Relaxed crystal structures

Li3Ag7Sn2 (Fmmm), relaxed in r2SCAN:
{"group": "Fmmm", "cell": {"a": 5.917, "b": 7.941, "c": 17.95}, "sites": [["Li", "4a", 0, 0, 0], ["Li", "8i", 0, 0, 0.3336], ["Ag", "4b", 0, 0, 0.5], ["Ag", "8f", 0.25, 0.25, 0.25], ["Ag", "16j", 0.25, 0.25, 0.0799], ["Sn", "8i", 0, 0, 0.163]]}

Li3Ag7Sn2 (I4/mmm), relaxed in r2SCAN:
{"group": "I4/mmm", "cell": {"a": 4.728, "c": 18.955}, "sites": [["Ag", "2a", 0, 0, 0], ["Sn", "4e", 0, 0, 0.3368], ["Li", "2b", 0, 0, 0.5], ["Li", "4e", 0, 0, 0.1654], ["Ag", "4d", 0, 0.5, 0.25], ["Ag", "8g", 0, 0.5, 0.0793]]}
